Relaxed surfaces of ZrTa2C2 (R-3m)

Miller indices refer to the conventional cell with roughly a = 3.2 Å, c = 22.8 Å. A slab's termination, or an adsorbate's site, needn't be the most stable one. Unless it was free, the lattice is the bulk crystal's, which may come from another functional.

A (01-15) slab (8 C, 8 Ta and 4 Zr atoms), relaxed in r2SCAN:
20
Lattice="3.1912 0 0 1.5956 8.9357 0 0 0 22.5703" pbc="T T F"
C 3.19 4.997 7.609
C 3.191 1.504 7.704
Zr 1.595 3.263 7.735
Ta 1.594 6.391 7.707
Ta 1.596 0.114 8.048
Ta 3.189 4.986 9.898
C 1.595 3.516 10.01
Zr 3.191 1.837 10.121
C 1.596 0.112 10.159
Ta 1.597 7.542 10.351
Ta 1.594 3.595 12.22
Zr 1.596 0.364 12.449
C 3.191 2.089 12.411
C 1.596 7.621 12.56
Ta 3.193 6.151 12.672
Ta 3.191 2.087 14.523
Zr 1.596 7.874 14.835
C 1.596 0.697 14.866
Ta 1.597 4.746 14.863
C 3.193 6.139 14.961

A (01-15) slab with O added as an adsorbate (16 C, 1 O, 16 Ta and 8 Zr atoms), relaxed in r2SCAN with the first 20 atoms held:
41
Lattice="6.3824 0 0 1.5956 8.9357 0 0 0 22.5703" pbc="T T F"
C 3.19 4.997 6.359
C 6.381 4.997 6.359
C 3.191 1.504 6.454
C 6.382 1.504 6.454
Zr 1.595 3.263 6.485
Zr 4.786 3.263 6.485
Ta 1.594 6.391 6.457
Ta 4.785 6.391 6.457
Ta 1.596 0.114 6.798
Ta 4.787 0.114 6.798
Ta 3.189 4.986 8.648
Ta 6.38 4.986 8.648
C 1.595 3.516 8.76
C 4.786 3.516 8.76
C 1.596 0.112 8.909
C 4.787 0.112 8.909
Zr 3.191 1.837 8.871
Zr 6.382 1.837 8.871
Ta 1.597 7.542 9.101
Ta 4.788 7.542 9.101
Ta 1.596 3.591 10.98
Ta 4.78 3.594 10.98
Zr 1.599 0.361 11.189
Zr 4.785 0.362 11.189
C 3.192 2.079 11.166
C 6.383 2.088 11.161
C 1.592 7.616 11.307
C 4.792 7.617 11.307
Ta 3.196 6.14 11.426
Ta 6.386 6.138 11.428
Ta 6.384 2.074 13.245
Ta 3.192 2.087 13.308
C 1.599 0.698 13.593
C 4.787 0.7 13.582
C 3.192 6.229 13.633
Zr 1.591 7.865 13.57
Zr 4.796 7.866 13.571
Ta 1.619 4.755 13.656
Ta 4.767 4.751 13.658
C 6.385 6.166 13.746
O 3.189 3.664 14.555
